Relaxed structures from a DFT study of these cases:
- MoO2Cl2 adsorbed on a full inhibitor layer of hexamethyldisilazane (bound by SiMe3(NHSiMe3) → Si2C6H18N* + ½ H2; 1.7 per nm²) on bare TiN(100)
- the reaction [C6H18NSi2]* + MoO2Cl2 → Cl* + [C6H18NSi2]MoO2Cl* at a full inhibitor layer of hexamethyldisilazane (bound by SiMe3(NHSiMe3) → Si2C6H18N* + ½ H2; 1.7 per nm²) on bare TiN(100)
- MoO2Cl2 adsorbed on a full inhibitor layer of hexamethyldisilazane (bound by SiMe3(NHSiMe3) → Si2C6H18N* + ½ H2; 1.7 per nm²), less one molecule per cell, on bare TiN(100)
- the reaction MoO2Cl2 → MoO2Cl* + Cl* at a full inhibitor layer of hexamethyldisilazane (bound by SiMe3(NHSiMe3) → Si2C6H18N* + ½ H2; 1.7 per nm²), less one molecule per cell, on bare TiN(100)

They can include metastable forms and reference structures, such as a clean host or a free molecule. Learned potentials proposed many of the starting structures, and made any amorphous part.

A slab (C18Cl2H54MoN83O2Si6Ti80), relaxed in r2SCAN+rVV10 with the first 80 atoms held:
246
Lattice="13.3585 0 0 0 13.3585 0 0 0 25" pbc="T T F"
N 0 0 6
N 6.679 0 6
Ti 4.676 0.668 6
Ti 11.355 0.668 6
N 2.672 1.336 6
N 9.351 1.336 6
Ti 0.668 2.004 6
Ti 7.347 2.004 6
N 5.343 2.672 6
N 12.023 2.672 6
Ti 3.34 3.34 6
Ti 10.019 3.34 6
N 1.336 4.008 6
N 8.015 4.008 6
Ti 6.011 4.676 6
Ti 12.691 4.676 6
N 4.008 5.343 6
N 10.687 5.343 6
Ti 2.004 6.011 6
Ti 8.683 6.011 6
N 0 6.679 6
N 6.679 6.679 6
Ti 4.676 7.347 6
Ti 11.355 7.347 6
N 2.672 8.015 6
N 9.351 8.015 6
Ti 0.668 8.683 6
Ti 7.347 8.683 6
N 5.343 9.351 6
N 12.023 9.351 6
Ti 3.34 10.019 6
Ti 10.019 10.019 6
N 1.336 10.687 6
N 8.015 10.687 6
Ti 6.011 11.355 6
Ti 12.691 11.355 6
N 4.008 12.023 6
N 10.687 12.023 6
Ti 2.004 12.691 6
Ti 8.683 12.691 6
Ti 0 0 8.112
Ti 6.679 0 8.112
N 4.676 0.668 8.112
N 11.355 0.668 8.112
Ti 2.672 1.336 8.112
Ti 9.351 1.336 8.112
N 0.668 2.004 8.112
N 7.347 2.004 8.112
Ti 5.343 2.672 8.112
Ti 12.023 2.672 8.112
N 3.34 3.34 8.112
N 10.019 3.34 8.112
Ti 1.336 4.008 8.112
Ti 8.015 4.008 8.112
N 6.011 4.676 8.112
N 12.691 4.676 8.112
Ti 4.008 5.343 8.112
Ti 10.687 5.343 8.112
N 2.004 6.011 8.112
N 8.683 6.011 8.112
Ti 0 6.679 8.112
Ti 6.679 6.679 8.112
N 4.676 7.347 8.112
N 11.355 7.347 8.112
Ti 2.672 8.015 8.112
Ti 9.351 8.015 8.112
N 0.668 8.683 8.112
N 7.347 8.683 8.112
Ti 5.343 9.351 8.112
Ti 12.023 9.351 8.112
N 3.34 10.019 8.112
N 10.019 10.019 8.112
Ti 1.336 10.687 8.112
Ti 8.015 10.687 8.112
N 6.011 11.355 8.112
N 12.691 11.355 8.112
Ti 4.008 12.023 8.112
Ti 10.687 12.023 8.112
N 2.004 12.691 8.112
N 8.683 12.691 8.112
N -0.001 0.007 10.238
N 6.67 -0.001 10.232
Ti 4.633 0.679 10.236
Ti 11.318 0.68 10.224
Ti 0.703 1.989 10.24
Ti 7.379 1.996 10.228
N 5.345 2.672 10.24
N 12.027 2.672 10.241
Ti 3.318 3.316 10.241
N 1.331 4.016 10.245
N 8.013 4.01 10.231
Ti 6.021 4.689 10.24
Ti 12.682 4.686 10.231
N 4.006 5.336 10.25
Ti 2.012 6.034 10.239
Ti 8.698 6.01 10.243
N 13.357 6.68 10.233
Ti 11.334 7.339 10.214
Ti 4.651 7.365 10.248
Ti 7.348 8.643 10.226
Ti 0.714 8.658 10.227
N 5.349 9.347 10.239
N 12.038 9.351 10.222
Ti 3.338 9.991 10.241
Ti 10.016 10.029 10.183
N 1.342 10.692 10.242
N 8.008 10.693 10.229
Ti 5.992 11.347 10.229
Ti 12.697 11.376 10.223
N 4.006 12.013 10.241
N 10.692 12.026 10.218
Ti 2.03 12.713 10.24
Ti 8.71 12.732 10.219
N 2.669 1.337 10.271
N 9.35 1.34 10.252
Ti 9.997 3.32 10.251
N 10.687 5.335 10.266
N 6.674 6.674 10.268
N 2.677 8.013 10.261
N 9.35 8.014 10.254
Ti 0.022 0 12.244
Ti 6.696 0.008 12.212
Ti 5.302 2.657 12.24
Ti 11.988 2.657 12.222
Ti 7.997 3.922 12.246
Ti 4.002 5.358 12.245
Ti 12.025 9.377 12.186
N 10.035 10.055 12.229
Ti 1.334 10.668 12.232
Ti 8.004 10.697 12.196
Ti 10.707 12.034 12.242
N 11.345 0.674 12.345
N 7.35 1.972 12.346
Ti 1.329 3.991 12.265
N 5.997 4.65 12.348
N 12.679 4.671 12.341
Ti 0.009 6.698 12.261
N 11.366 7.381 12.288
N 7.359 8.71 12.307
Ti 5.347 9.341 12.275
N 3.334 10.017 12.35
N 6.025 11.355 12.346
N 12.704 11.355 12.35
Ti 4.014 12.04 12.269
N 4.668 0.663 12.368
N 0.664 2.002 12.368
N 3.338 3.343 12.366
N 10.016 3.296 12.36
Ti 10.747 5.363 12.428
N 2.005 6.014 12.357
N 8.694 6.004 12.351
Ti 6.667 6.651 12.413
N 4.658 7.34 12.376
Ti 9.367 8.078 12.38
N 0.681 8.691 12.36
N 1.994 12.683 12.361
N 8.683 12.69 12.355
Ti 2.656 1.338 12.621
Ti 9.342 1.268 12.732
Ti 2.658 8.021 12.703
H 8.867 4.179 14.239
H 10.227 11.097 14.16
O 10.45 5.543 14.328
O 7.046 6.586 14.325
H 12.405 7.479 14.302
H 6.15 8.565 14.332
H 7.232 3.384 14.42
H 0.091 3.969 14.419
H 0.357 6.225 14.403
H 4.83 9.835 14.413
H 5.091 12.057 14.384
H 11.468 12.415 14.382
H 5.112 2.669 14.546
H 1.889 4.131 14.529
H 3.29 11.914 14.51
Mo 8.853 6.448 14.555
H 0.192 10.397 14.573
H 0.164 13.286 14.592
H 12.26 1.2 14.722
N 2.622 1.342 14.671
H 4.724 5.56 14.685
N 2.613 8.047 14.71
H 7.35 11.773 14.706
N 9.266 1.102 14.751
H 6.347 1.378 14.766
Cl 9.549 8.674 14.832
C 10.668 11.831 14.844
C 8.108 3.781 14.928
C 13.189 7.041 14.923
C 5.376 9.038 14.936
C 0.976 3.757 15.023
C 4.212 12.26 15.003
C 13.153 0.78 15.188
C 5.451 1.838 15.187
H 11.341 3.458 15.393
Si 3.981 0.703 15.51
Si 1.244 1.952 15.506
C 0.556 10.036 15.542
H 7.772 4.531 15.645
Si 4.092 7.84 15.62
Si 1.118 8.239 15.583
H 11.165 11.213 15.593
Si 9.385 12.949 15.618
C 4.525 6.012 15.663
H 12.64 6.528 15.717
H 5.918 9.547 15.736
C 7.758 12.02 15.693
Si 9.103 2.469 15.823
H 0.87 4.383 15.913
H 1.385 10.681 15.853
H 4.328 11.61 15.874
H 12.824 0.325 16.128
H 5.755 2.33 16.115
H 3.683 5.484 16.124
H 7.897 11.077 16.232
H 6.992 12.594 16.222
C 10.762 3.194 16.281
H 5.421 5.831 16.263
H 13.099 10.193 16.255
H 11.342 2.491 16.882
H 10.622 4.113 16.856
Cl 8.841 6.434 16.94
C 3.959 0.557 17.382
H 7.435 1.372 17.406
C 1.289 2.082 17.379
C 8.15 2.195 17.428
C 1.088 7.807 17.412
C 4.103 8.345 17.432
C 9.971 13.056 17.408
H 4.929 0.111 17.635
H 10.774 0.417 17.578
H 0.325 2.529 17.647
H 7.593 3.114 17.633
H 1.496 6.817 17.626
H 3.723 9.357 17.601
H 0.026 7.78 17.679
H 5.162 8.348 17.711
H 10.368 12.067 17.656
H 2.064 2.754 17.751
H 3.192 13.239 17.763
H 1.367 1.134 17.91
H 3.89 1.501 17.92
H 3.59 7.667 18.109
H 1.574 8.528 18.066
H 9.175 13.267 18.118
H 8.822 2.036 18.27

A slab (C18Cl2H54MoN83O2Si6Ti80), relaxed in r2SCAN+rVV10 with the first 80 atoms held:
246
Lattice="13.3585 0 0 0 13.3585 0 0 0 25" pbc="T T F"
N 0 0 6
N 6.679 0 6
Ti 4.676 0.668 6
Ti 11.355 0.668 6
N 2.672 1.336 6
N 9.351 1.336 6
Ti 0.668 2.004 6
Ti 7.347 2.004 6
N 5.343 2.672 6
N 12.023 2.672 6
Ti 3.34 3.34 6
Ti 10.019 3.34 6
N 1.336 4.008 6
N 8.015 4.008 6
Ti 6.011 4.676 6
Ti 12.691 4.676 6
N 4.008 5.343 6
N 10.687 5.343 6
Ti 2.004 6.011 6
Ti 8.683 6.011 6
N 0 6.679 6
N 6.679 6.679 6
Ti 4.676 7.347 6
Ti 11.355 7.347 6
N 2.672 8.015 6
N 9.351 8.015 6
Ti 0.668 8.683 6
Ti 7.347 8.683 6
N 5.343 9.351 6
N 12.023 9.351 6
Ti 3.34 10.019 6
Ti 10.019 10.019 6
N 1.336 10.687 6
N 8.015 10.687 6
Ti 6.011 11.355 6
Ti 12.691 11.355 6
N 4.008 12.023 6
N 10.687 12.023 6
Ti 2.004 12.691 6
Ti 8.683 12.691 6
Ti 0 0 8.112
Ti 6.679 0 8.112
N 4.676 0.668 8.112
N 11.355 0.668 8.112
Ti 2.672 1.336 8.112
Ti 9.351 1.336 8.112
N 0.668 2.004 8.112
N 7.347 2.004 8.112
Ti 5.343 2.672 8.112
Ti 12.023 2.672 8.112
N 3.34 3.34 8.112
N 10.019 3.34 8.112
Ti 1.336 4.008 8.112
Ti 8.015 4.008 8.112
N 6.011 4.676 8.112
N 12.691 4.676 8.112
Ti 4.008 5.343 8.112
Ti 10.687 5.343 8.112
N 2.004 6.011 8.112
N 8.683 6.011 8.112
Ti 0 6.679 8.112
Ti 6.679 6.679 8.112
N 4.676 7.347 8.112
N 11.355 7.347 8.112
Ti 2.672 8.015 8.112
Ti 9.351 8.015 8.112
N 0.668 8.683 8.112
N 7.347 8.683 8.112
Ti 5.343 9.351 8.112
Ti 12.023 9.351 8.112
N 3.34 10.019 8.112
N 10.019 10.019 8.112
Ti 1.336 10.687 8.112
Ti 8.015 10.687 8.112
N 6.011 11.355 8.112
N 12.691 11.355 8.112
Ti 4.008 12.023 8.112
Ti 10.687 12.023 8.112
N 2.004 12.691 8.112
N 8.683 12.691 8.112
N -0.001 0.008 10.238
N 6.67 -0.001 10.232
Ti 4.633 0.679 10.236
Ti 11.318 0.681 10.224
Ti 0.704 1.99 10.24
Ti 7.38 1.997 10.23
N 5.346 2.673 10.24
N 12.027 2.673 10.241
Ti 3.32 3.317 10.243
Ti 9.999 3.321 10.249
N 1.33 4.017 10.246
N 8.013 4.011 10.231
Ti 6.02 4.692 10.238
Ti 12.676 4.689 10.232
N 4.007 5.336 10.249
Ti 2.016 6.033 10.238
Ti 8.699 6.009 10.247
N -0.001 6.68 10.233
Ti 11.33 7.34 10.213
Ti 7.351 8.641 10.225
Ti 0.713 8.659 10.226
N 5.349 9.347 10.241
N 12.038 9.351 10.222
Ti 3.337 9.991 10.242
Ti 10.016 10.028 10.183
N 1.342 10.692 10.242
N 8.008 10.693 10.23
Ti 5.991 11.346 10.23
Ti 12.699 11.376 10.223
N 4.006 12.013 10.241
N 10.693 12.026 10.218
Ti 2.03 12.713 10.239
Ti 8.71 12.732 10.218
N 2.669 1.337 10.271
N 9.35 1.341 10.25
N 10.688 5.334 10.265
N 6.673 6.675 10.267
Ti 4.654 7.363 10.253
N 2.678 8.013 10.261
N 9.349 8.014 10.253
Ti 0.021 0.001 12.243
Ti 6.696 0.009 12.212
Ti 5.299 2.654 12.241
Ti 11.988 2.66 12.221
Ti 7.995 3.913 12.247
Ti 4.006 5.362 12.25
Ti 12.029 9.378 12.185
N 10.037 10.058 12.225
Ti 1.334 10.67 12.232
Ti 8.003 10.7 12.196
Ti 10.708 12.036 12.241
N 11.346 0.675 12.347
N 7.35 1.969 12.349
Ti 1.333 3.992 12.266
N 6.001 4.65 12.34
N 12.678 4.672 12.338
Ti 0.007 6.695 12.258
N 11.372 7.382 12.284
N 7.355 8.713 12.308
Ti 5.346 9.338 12.278
N 6.025 11.355 12.348
N 12.703 11.356 12.349
Ti 4.015 12.04 12.27
N 4.668 0.663 12.369
N 0.664 2.004 12.368
N 3.338 3.343 12.367
N 10.016 3.293 12.355
N 2.004 6.014 12.355
N 8.697 5.999 12.354
Ti 6.69 6.655 12.438
N 4.66 7.34 12.375
Ti 9.368 8.078 12.392
N 0.68 8.691 12.361
N 3.334 10.015 12.351
N 1.994 12.684 12.36
N 8.684 12.69 12.356
Ti 10.734 5.375 12.458
Ti 2.654 1.338 12.623
Ti 9.343 1.264 12.742
Ti 2.65 8.02 12.699
H 8.856 4.164 14.235
H 10.234 11.1 14.157
O 10.452 5.506 14.338
O 7.03 6.55 14.341
H 12.374 7.516 14.335
H 7.221 3.368 14.433
H 0.087 3.981 14.423
H 0.305 6.244 14.41
H 6.17 8.562 14.365
H 4.812 9.791 14.421
H 5.082 12.044 14.387
H 11.473 12.418 14.389
H 1.888 4.137 14.509
Mo 8.863 6.478 14.505
H 3.28 11.91 14.499
H 5.113 2.655 14.551
H 4.725 5.508 14.574
H 0.226 10.423 14.565
H 0.159 13.296 14.6
H 12.258 1.212 14.728
N 2.619 1.342 14.671
N 2.605 8.03 14.705
H 7.351 11.774 14.706
N 9.269 1.096 14.754
H 6.344 1.361 14.774
Cl 9.553 8.693 14.822
C 10.673 11.83 14.846
C 8.101 3.769 14.93
C 13.164 7.07 14.941
C 0.98 3.766 15.016
C 5.364 9.003 14.952
C 4.199 12.25 15
C 13.151 0.792 15.194
C 5.448 1.823 15.193
H 11.345 3.437 15.411
Si 3.973 0.693 15.511
Si 1.244 1.963 15.506
C 0.592 10.059 15.532
H 7.777 4.533 15.637
C 4.486 5.928 15.557
Si 4.089 7.766 15.591
Si 1.119 8.252 15.584
H 11.168 11.207 15.592
Si 9.387 12.943 15.622
H 12.627 6.565 15.747
C 7.76 12.013 15.694
Si 9.099 2.465 15.829
H 5.864 9.52 15.775
H 1.439 10.686 15.831
H 0.89 4.398 15.904
H 4.305 11.597 15.87
H 3.618 5.397 15.963
H 12.822 0.342 16.136
H 5.75 2.314 16.121
H 5.355 5.702 16.18
H 7.9 11.066 16.225
H 6.996 12.583 16.229
C 10.756 3.187 16.296
H 13.146 10.242 16.251
H 11.327 2.489 16.912
H 10.614 4.115 16.857
Cl 8.869 6.454 16.902
C 3.946 0.543 17.383
H 7.435 1.35 17.405
C 1.295 2.104 17.378
C 8.14 2.182 17.429
C 1.087 7.837 17.417
C 4.131 8.169 17.427
C 9.973 13.051 17.412
H 4.911 0.088 17.637
H 10.765 0.423 17.585
H 0.333 2.559 17.644
H 7.571 3.094 17.63
H 1.449 6.83 17.635
H 2.074 2.776 17.743
H 0.025 7.857 17.688
H 5.192 8.097 17.692
H 3.809 9.188 17.655
H 10.383 12.067 17.658
H 3.172 13.232 17.76
H 1.369 1.161 17.916
H 3.884 1.487 17.922
H 3.588 7.481 18.071
H 1.608 8.539 18.065
H 9.173 13.25 18.122
H 8.809 2.031 18.275

A slab (C18Cl2H54MoN83O2Si6Ti80), relaxed in r2SCAN+rVV10 with the first 80 atoms held:
246
Lattice="13.3585 0 0 0 13.3585 0 0 0 25" pbc="T T F"
N 0 0 6
N 6.679 0 6
Ti 4.676 0.668 6
Ti 11.355 0.668 6
N 2.672 1.336 6
N 9.351 1.336 6
Ti 0.668 2.004 6
Ti 7.347 2.004 6
N 5.343 2.672 6
N 12.023 2.672 6
Ti 3.34 3.34 6
Ti 10.019 3.34 6
N 1.336 4.008 6
N 8.015 4.008 6
Ti 6.011 4.676 6
Ti 12.691 4.676 6
N 4.008 5.343 6
N 10.687 5.343 6
Ti 2.004 6.011 6
Ti 8.683 6.011 6
N 0 6.679 6
N 6.679 6.679 6
Ti 4.676 7.347 6
Ti 11.355 7.347 6
N 2.672 8.015 6
N 9.351 8.015 6
Ti 0.668 8.683 6
Ti 7.347 8.683 6
N 5.343 9.351 6
N 12.023 9.351 6
Ti 3.34 10.019 6
Ti 10.019 10.019 6
N 1.336 10.687 6
N 8.015 10.687 6
Ti 6.011 11.355 6
Ti 12.691 11.355 6
N 4.008 12.023 6
N 10.687 12.023 6
Ti 2.004 12.691 6
Ti 8.683 12.691 6
Ti 0 0 8.112
Ti 6.679 0 8.112
N 4.676 0.668 8.112
N 11.355 0.668 8.112
Ti 2.672 1.336 8.112
Ti 9.351 1.336 8.112
N 0.668 2.004 8.112
N 7.347 2.004 8.112
Ti 5.343 2.672 8.112
Ti 12.023 2.672 8.112
N 3.34 3.34 8.112
N 10.019 3.34 8.112
Ti 1.336 4.008 8.112
Ti 8.015 4.008 8.112
N 6.011 4.676 8.112
N 12.691 4.676 8.112
Ti 4.008 5.343 8.112
Ti 10.687 5.343 8.112
N 2.004 6.011 8.112
N 8.683 6.011 8.112
Ti 0 6.679 8.112
Ti 6.679 6.679 8.112
N 4.676 7.347 8.112
N 11.355 7.347 8.112
Ti 2.672 8.015 8.112
Ti 9.351 8.015 8.112
N 0.668 8.683 8.112
N 7.347 8.683 8.112
Ti 5.343 9.351 8.112
Ti 12.023 9.351 8.112
N 3.34 10.019 8.112
N 10.019 10.019 8.112
Ti 1.336 10.687 8.112
Ti 8.015 10.687 8.112
N 6.011 11.355 8.112
N 12.691 11.355 8.112
Ti 4.008 12.023 8.112
Ti 10.687 12.023 8.112
N 2.004 12.691 8.112
N 8.683 12.691 8.112
N 6.67 -0.001 10.232
N 13.357 0.007 10.238
Ti 4.633 0.679 10.237
Ti 11.317 0.68 10.224
Ti 0.705 1.99 10.239
Ti 7.38 1.996 10.228
N 5.345 2.672 10.239
N 12.027 2.671 10.241
Ti 3.319 3.318 10.241
N 1.33 4.015 10.244
N 8.013 4.01 10.231
Ti 6.02 4.688 10.241
Ti 12.681 4.685 10.229
N 4.006 5.336 10.248
Ti 2.014 6.03 10.238
Ti 8.7 6.01 10.244
N -0.001 6.681 10.234
Ti 11.333 7.338 10.214
Ti 4.65 7.364 10.244
Ti 7.35 8.644 10.225
Ti 0.715 8.663 10.228
N 5.347 9.348 10.242
N 12.037 9.351 10.221
Ti 3.333 9.995 10.246
Ti 10.016 10.029 10.184
N 1.341 10.693 10.24
N 8.008 10.693 10.229
Ti 5.993 11.347 10.229
Ti 12.7 11.374 10.22
N 4.006 12.014 10.241
N 10.692 12.026 10.219
Ti 2.028 12.709 10.244
Ti 8.708 12.731 10.218
N 2.669 1.336 10.271
N 9.351 1.341 10.253
Ti 9.998 3.322 10.251
N 10.688 5.335 10.267
N 6.675 6.675 10.266
N 2.677 8.013 10.264
N 9.35 8.014 10.254
Ti 0.02 0.002 12.242
Ti 6.696 0.006 12.212
Ti 5.303 2.656 12.24
Ti 11.989 2.657 12.222
Ti 8 3.923 12.246
Ti 4.004 5.355 12.249
Ti 12.024 9.371 12.184
N 10.035 10.054 12.232
Ti 1.324 10.668 12.244
Ti 8.005 10.696 12.197
Ti 10.705 12.033 12.24
N 11.345 0.673 12.346
N 7.35 1.972 12.345
Ti 1.328 3.995 12.265
N 6 4.65 12.342
N 12.681 4.672 12.342
N 8.697 6.005 12.348
Ti 0.009 6.7 12.256
N 11.369 7.38 12.292
N 7.359 8.71 12.309
Ti 5.349 9.345 12.278
N 6.025 11.355 12.349
N 12.697 11.357 12.336
Ti 4.014 12.039 12.27
N 4.668 0.664 12.369
N 0.664 2.003 12.368
N 3.339 3.343 12.364
N 10.018 3.297 12.361
Ti 10.752 5.364 12.426
N 2.003 6.011 12.353
Ti 6.663 6.656 12.404
N 4.663 7.341 12.373
Ti 9.367 8.077 12.379
N 0.677 8.689 12.361
N 3.336 10.019 12.351
N 1.993 12.686 12.36
N 8.683 12.69 12.356
Ti 2.655 1.34 12.619
Ti 9.343 1.268 12.73
Ti 2.665 8.013 12.665
H 8.876 4.182 14.237
H 10.244 11.09 14.179
O 10.454 5.557 14.328
O 7.046 6.581 14.319
H 7.239 3.384 14.403
H 0.077 3.994 14.439
H 0.281 6.329 14.442
H 12.324 7.567 14.43
H 6.192 8.576 14.375
H 5.123 12.063 14.42
H 11.48 12.409 14.404
H 5.106 2.69 14.539
H 1.878 4.142 14.496
H 4.77 5.475 14.5
H 4.82 9.783 14.458
H 3.318 11.951 14.469
Mo 8.848 6.438 14.564
H 1.517 10.687 14.603
H 0.161 13.301 14.6
H 12.26 1.218 14.714
N 2.62 1.351 14.671
N 2.631 8.026 14.681
H 13.117 10.391 14.687
H 7.36 11.763 14.7
N 9.268 1.103 14.752
H 6.345 1.399 14.757
Cl 9.531 8.668 14.836
C 8.11 3.782 14.919
C 10.675 11.83 14.863
C 0.977 3.775 15.017
C 13.171 7.166 14.988
C 5.376 8.985 14.972
C 4.223 12.276 15.003
C 13.15 0.801 15.188
C 5.449 1.86 15.18
C 0.712 10.21 15.185
H 11.339 3.464 15.399
Si 3.984 0.72 15.508
Si 1.244 1.97 15.503
C 4.494 5.88 15.479
Si 1.149 8.391 15.501
H 7.765 4.527 15.636
Si 4.103 7.72 15.563
H 11.16 11.22 15.628
Si 9.383 12.951 15.621
C 7.76 12.016 15.689
Si 9.101 2.472 15.822
H 3.613 5.343 15.849
H 5.866 9.481 15.813
H 0.907 4.408 15.906
H 12.719 6.675 15.854
H 4.284 11.619 15.874
H 12.813 0.356 16.13
H 5.755 2.354 16.105
H 5.341 5.636 16.126
H 0.684 10.771 16.125
H 7.897 11.076 16.232
H 6.988 12.591 16.209
C 10.757 3.201 16.285
H 11.336 2.501 16.89
H 10.614 4.122 16.858
Cl 8.804 6.427 16.946
C 3.966 0.578 17.381
H 7.426 1.377 17.399
C 1.29 2.102 17.376
C 8.139 2.203 17.422
C 4.137 8.033 17.415
C 1.073 8.246 17.37
C 9.959 13.065 17.414
H 4.937 0.134 17.634
H 10.763 0.424 17.585
H 0.327 2.55 17.644
H 7.579 3.121 17.621
H 0.026 8.458 17.616
H 2.066 2.774 17.747
H 1.285 7.239 17.735
H 5.182 7.858 17.695
H 3.902 9.064 17.686
H 10.35 12.076 17.671
H 3.2 13.261 17.764
H 1.369 1.155 17.907
H 3.897 1.524 17.917
H 1.69 8.952 17.922
H 3.522 7.367 18.017
H 9.159 13.283 18.119
H 8.807 2.048 18.269

A slab (C18H54N83Si6Ti80), relaxed in r2SCAN+rVV10 with the first 80 atoms held:
241
Lattice="13.3585 0 0 0 13.3585 0 0 0 25" pbc="T T F"
N 0 0 6
N 6.679 0 6
Ti 4.676 0.668 6
Ti 11.355 0.668 6
N 2.672 1.336 6
N 9.351 1.336 6
Ti 0.668 2.004 6
Ti 7.347 2.004 6
N 5.343 2.672 6
N 12.023 2.672 6
Ti 3.34 3.34 6
Ti 10.019 3.34 6
N 1.336 4.008 6
N 8.015 4.008 6
Ti 6.011 4.676 6
Ti 12.691 4.676 6
N 4.008 5.343 6
N 10.687 5.343 6
Ti 2.004 6.011 6
Ti 8.683 6.011 6
N 0 6.679 6
N 6.679 6.679 6
Ti 4.676 7.347 6
Ti 11.355 7.347 6
N 2.672 8.015 6
N 9.351 8.015 6
Ti 0.668 8.683 6
Ti 7.347 8.683 6
N 5.343 9.351 6
N 12.023 9.351 6
Ti 3.34 10.019 6
Ti 10.019 10.019 6
N 1.336 10.687 6
N 8.015 10.687 6
Ti 6.011 11.355 6
Ti 12.691 11.355 6
N 4.008 12.023 6
N 10.687 12.023 6
Ti 2.004 12.691 6
Ti 8.683 12.691 6
Ti 0 0 8.112
Ti 6.679 0 8.112
N 4.676 0.668 8.112
N 11.355 0.668 8.112
Ti 2.672 1.336 8.112
Ti 9.351 1.336 8.112
N 0.668 2.004 8.112
N 7.347 2.004 8.112
Ti 5.343 2.672 8.112
Ti 12.023 2.672 8.112
N 3.34 3.34 8.112
N 10.019 3.34 8.112
Ti 1.336 4.008 8.112
Ti 8.015 4.008 8.112
N 6.011 4.676 8.112
N 12.691 4.676 8.112
Ti 4.008 5.343 8.112
Ti 10.687 5.343 8.112
N 2.004 6.011 8.112
N 8.683 6.011 8.112
Ti 0 6.679 8.112
Ti 6.679 6.679 8.112
N 4.676 7.347 8.112
N 11.355 7.347 8.112
Ti 2.672 8.015 8.112
Ti 9.351 8.015 8.112
N 0.668 8.683 8.112
N 7.347 8.683 8.112
Ti 5.343 9.351 8.112
Ti 12.023 9.351 8.112
N 3.34 10.019 8.112
N 10.019 10.019 8.112
Ti 1.336 10.687 8.112
Ti 8.015 10.687 8.112
N 6.011 11.355 8.112
N 12.691 11.355 8.112
Ti 4.008 12.023 8.112
Ti 10.687 12.023 8.112
N 2.004 12.691 8.112
N 8.683 12.691 8.112
N 6.673 0.004 10.239
N 13.357 0.003 10.241
Ti 4.638 0.683 10.243
Ti 11.321 0.67 10.233
Ti 0.705 1.989 10.243
Ti 7.381 2.002 10.233
N 5.345 2.668 10.241
N 12.029 2.667 10.239
Ti 3.32 3.324 10.247
Ti 9.997 3.305 10.234
N 1.337 4.012 10.242
N 8.011 4.005 10.227
Ti 6.009 4.665 10.229
Ti 12.704 4.676 10.228
N 4.004 5.337 10.243
N 10.69 5.332 10.233
Ti 2.009 6.028 10.247
Ti 8.684 5.993 10.21
N 0.004 6.679 10.233
N 6.668 6.677 10.228
Ti 11.366 7.349 10.209
Ti 4.635 7.362 10.238
N 9.351 8.015 10.229
Ti 0.709 8.668 10.238
Ti 7.336 8.682 10.209
N 5.34 9.351 10.233
N 12.034 9.353 10.228
Ti 3.335 10.002 10.247
Ti 10.018 10.037 10.21
N 1.339 10.693 10.242
N 8.012 10.698 10.233
Ti 5.998 11.355 10.228
Ti 12.693 11.366 10.229
N 4.007 12.018 10.242
N 10.691 12.025 10.227
Ti 2.024 12.707 10.247
Ti 8.705 12.726 10.234
N 2.672 1.336 10.275
N 9.351 1.336 10.27
N 2.672 8.015 10.275
Ti 0.019 0.007 12.244
Ti 6.705 0.003 12.221
Ti 5.325 2.665 12.244
Ti 11.997 2.669 12.221
Ti 10.695 5.359 12.211
Ti 6.694 6.678 12.204
Ti 9.351 8.015 12.206
Ti 12.008 9.352 12.204
Ti 8.007 10.671 12.211
N 11.35 0.677 12.343
N 7.352 1.995 12.343
Ti 1.329 3.997 12.267
Ti 8.016 4.003 12.256
N 6.015 4.677 12.341
Ti 4.02 5.361 12.252
N 8.688 6.027 12.345
Ti 13.356 6.69 12.251
N 11.342 7.351 12.349
N 7.36 8.68 12.349
Ti 5.346 9.341 12.251
N 10.014 10.003 12.345
Ti 1.323 10.669 12.252
N 12.687 11.353 12.341
Ti 4.015 12.034 12.268
Ti 10.686 12.027 12.256
N 4.678 0.666 12.374
N 0.665 2.005 12.374
N 3.348 3.344 12.364
N 10.023 3.337 12.377
N 12.671 4.679 12.356
N 2.002 6.009 12.359
N 4.679 7.345 12.374
N 0.664 8.685 12.374
N 3.341 10.021 12.359
N 6.031 11.352 12.356
N 1.995 12.686 12.364
N 8.679 12.693 12.377
Ti 2.672 1.336 12.599
Ti 2.672 8.015 12.594
Ti 9.351 1.336 12.656
H 8.651 4.803 14.278
H 10.05 11.229 14.277
H 7.249 3.654 14.394
H 0.143 3.983 14.444
H 5.199 12.048 14.439
H 11.454 12.375 14.395
H 1.943 4.094 14.482
H 3.702 5.3 14.528
H 0.226 6.435 14.505
H 5.118 9.596 14.506
H 1.641 10.73 14.528
H 3.4 11.935 14.486
H 5.151 2.731 14.582
H 5.472 5.545 14.635
H 12.313 7.699 14.6
H 6.39 8.331 14.599
H 13.229 10.485 14.636
H 0.193 13.3 14.582
H 12.3 1.223 14.711
N 2.672 1.337 14.68
N 9.351 1.336 14.73
H 6.402 1.449 14.711
N 2.672 8.015 14.688
H 11.304 3.954 14.936
C 8.105 4.096 14.914
C 10.596 11.934 14.914
H 7.397 12.079 14.939
C 1.042 3.76 15.021
C 4.303 12.271 15.021
C 4.517 5.737 15.127
C 13.185 7.274 15.099
C 5.517 8.756 15.099
C 0.825 10.293 15.127
C 13.189 0.795 15.179
C 5.513 1.877 15.18
Si 4.049 0.723 15.5
Si 1.295 1.949 15.5
Si 4.111 7.551 15.504
Si 1.232 8.48 15.504
Si 9.227 2.792 15.67
H 7.66 4.72 15.695
H 11.039 11.309 15.695
Si 9.476 13.239 15.671
C 10.884 3.649 15.901
H 0.994 4.405 15.903
H 4.356 11.626 15.903
C 7.819 12.385 15.903
H 4.516 5.142 16.047
H 12.819 6.792 16.011
H 5.885 9.237 16.011
H 0.828 10.888 16.047
H 12.855 0.341 16.118
H 5.846 2.332 16.118
H 11.622 3.013 16.394
H 7.081 13.021 16.397
H 10.767 4.554 16.505
H 7.936 11.479 16.508
C 10.228 0.092 17.398
C 4.027 0.602 17.379
C 1.316 2.07 17.379
C 8.477 2.582 17.398
C 4.145 7.562 17.386
C 1.198 8.468 17.386
H 10.949 0.909 17.469
H 7.755 1.767 17.47
H 4.999 0.168 17.645
H 0.344 2.503 17.644
H 7.945 3.504 17.646
H 5.157 7.231 17.648
H 0.186 8.799 17.648
H 10.763 12.529 17.645
H 2.081 2.745 17.767
H 1.338 7.482 17.83
H 4.005 8.547 17.83
H 3.263 13.284 17.766
H 1.398 1.118 17.902
H 3.945 1.554 17.902
H 3.448 6.868 17.856
H 1.895 9.162 17.856
H 9.478 0.245 18.172
H 9.228 2.426 18.171
